Relaxed crystal structures

PdInSn2 (Cmce), relaxed in r2SCAN:
{"group": "Cmce", "cell": {"a": 17.375, "b": 6.443, "c": 6.454}, "sites": [["Pd", "8d", 0.087, 0, 0], ["In", "8f", 0, 0.1668, 0.3324], ["Sn", "16g", 0.1691, 0.1709, 0.6716]]}

ZrPdSn (F-43m), relaxed in PBEsol:
{"group": "F-43m", "cell": {"a": 6.309}, "sites": [["Zr", "4a", 0, 0, 0], ["Sn", "4b", 0.5, 0.5, 0.5], ["Pd", "4c", 0.25, 0.25, 0.25]]}

MnPd2Sn3 (P-4m2), relaxed in r2SCAN:
{"group": "P-4m2", "cell": {"a": 4.488, "c": 6.342}, "sites": [["Mn", "1a", 0, 0, 0], ["Sn", "1b", 0.5, 0.5, 0], ["Sn", "1c", 0.5, 0.5, 0.5], ["Sn", "1d", 0, 0, 0.5], ["Pd", "2g", 0, 0.5, 0.244]]}

Mn4Pd5Sn4 (P-43m), relaxed in r2SCAN:
{"group": "P-43m", "cell": {"a": 6.243}, "sites": [["Pd", "1a", 0, 0, 0], ["Pd", "1b", 0.5, 0.5, 0.5], ["Pd", "3d", 0.5, 0, 0], ["Mn", "4e", 0.2536, 0.2536, 0.2536], ["Sn", "4e", 0.7443, 0.7443, 0.7443]]}

PdSn4 (Ccce), relaxed in r2SCAN:
{"group": "Ccce", "origin": 2, "cell": {"a": 6.478, "b": 11.571, "c": 6.442}, "sites": [["Pd", "4a", 0, 0.25, 0.25], ["Sn", "16i", 0.329, 0.1243, 0.0807]]}

Mn4Pd5Sn4 (P-4m2), relaxed in r2SCAN:
{"group": "P-4m2", "cell": {"a": 4.434, "c": 12.41}, "sites": [["Pd", "1a", 0, 0, 0], ["Pd", "1b", 0.5, 0.5, 0], ["Pd", "2f", 0.5, 0.5, 0.2521], ["Pd", "1d", 0, 0, 0.5], ["Mn", "2g", 0, 0.5, 0.132], ["Mn", "2g", 0, 0.5, 0.6212], ["Sn", "2g", 0, 0.5, 0.3759], ["Sn", "2g", 0, 0.5, 0.8667]]}

Mn4Pd5Sn4 (P-4m2), relaxed in r2SCAN:
{"group": "P-4m2", "cell": {"a": 4.37, "c": 12.595}, "sites": [["Pd", "1a", 0, 0, 0], ["Pd", "2e", 0, 0, 0.2575], ["Pd", "2f", 0.5, 0.5, 0.2547], ["Mn", "2g", 0, 0.5, 0.1242], ["Mn", "2g", 0, 0.5, 0.6125], ["Sn", "2g", 0, 0.5, 0.3913], ["Sn", "2g", 0, 0.5, 0.8791]]}
